Relaxed point defects in Li4TiHfO6 (C2/c)

Each is one defect in a periodic cell, named by the atoms that it adds and removes. Nearby atoms may have rearranged, and its site needn't be the most stable one. Unless it was free, the lattice is the bulk crystal's, which may come from another functional.

One O vacancy (Hf8Li32O47Ti8), relaxed in r2SCAN:
95
Lattice="3.331 0 9.6189 -10.3676 0 0.1325 15.5514 -9.0912 -0.1987" pbc="T T T"
Li 9.028 -6.838 -0.113
Li 1.275 -5.126 0.024
Li 6.526 -5.022 -0.011
Li 1.294 -2.325 0
Li -6.48 -0.578 0.127
Li -1.291 -0.577 0.067
O 13.261 -8.394 1.128
O 8.023 -8.349 1.194
O 10.761 -6.65 1.159
O 3.177 -5.452 1.184
O 8.272 -5.356 1.151
O 5.49 -3.825 1.231
O 0.327 -3.829 1.303
O -2.206 -2.103 1.321
O 2.976 -2.088 1.261
O -4.692 -0.806 1.322
O 0.488 -0.82 1.254
Li 15.029 -8.405 2.331
Li 9.905 -8.32 2.284
Hf 12.494 -6.824 2.251
Ti 9.885 -5.304 2.273
Li 7.295 -3.783 2.326
Hf 7.301 -6.801 2.371
Ti 4.703 -5.309 2.371
Hf -0.462 -2.279 2.409
Hf 4.718 -2.283 2.354
Ti -3.064 -0.761 2.426
Li 2.105 -3.737 2.453
Ti -8.239 -0.743 2.501
O 6.511 -8.367 3.412
O 11.737 -8.381 3.354
O 3.912 -6.69 3.434
O 9.056 -6.623 3.409
O 6.379 -5.359 3.519
O 1.213 -5.35 3.525
O -1.224 -3.838 3.519
O 3.964 -3.778 3.509
O 1.277 -2.089 3.503
O -3.903 -2.09 3.566
O -6.609 -0.78 3.616
O -1.418 -0.819 3.566
Li 13.321 -8.538 4.71
Li 10.756 -6.794 4.703
Li 2.959 -5.082 4.74
Li 8.139 -5.105 4.668
Li 8.159 -8.529 4.786
Li 5.557 -6.819 4.751
Li 5.557 -3.978 4.807
Li -2.225 -2.264 4.847
Li 2.989 -2.278 4.78
Li -4.796 -0.568 4.821
Li 0.377 -0.601 4.766
Li 0.365 -3.975 4.871
O 15.126 -8.282 5.899
O 9.939 -8.278 5.97
O 7.247 -7.001 6.039
O 12.427 -7.001 5.958
O 9.755 -5.262 6.019
O 7.354 -3.73 6.004
O 4.562 -5.26 6.082
O 2.169 -3.732 6.069
O -0.526 -2.452 6.127
O 4.65 -2.444 6.08
O 1.98 -0.712 6.114
O -3.209 -0.719 6.179
Ti 16.753 -8.352 7.003
Ti 11.573 -8.346 7.08
Hf 8.983 -6.823 7.145
Hf 14.159 -6.824 7.058
Li 6.387 -5.327 7.149
Li 11.573 -5.326 7.1
Ti 8.985 -3.798 7.113
Ti 3.803 -3.797 7.188
Hf 1.21 -2.282 7.228
Hf 6.395 -2.282 7.166
Li 3.805 -0.795 7.185
Li -1.385 -0.787 7.259
O 13.205 -8.284 8.209
O 10.733 -7.001 8.205
O 8.225 -5.251 8.229
O 8.015 -8.274 8.292
O 5.53 -7 8.273
O 3.029 -5.259 8.295
O 5.435 -3.744 8.312
O 2.951 -2.454 8.315
O 0.438 -0.713 8.322
O 0.255 -3.73 8.377
O -2.227 -2.447 8.375
O -4.742 -0.716 8.394
Li 9.837 -8.603 9.443
Li 14.985 -8.532 9.4
Li 7.06 -6.903 9.502
Li 7.268 -4.02 9.504
Li 2.06 -3.978 9.57
Li -0.571 -2.28 9.663
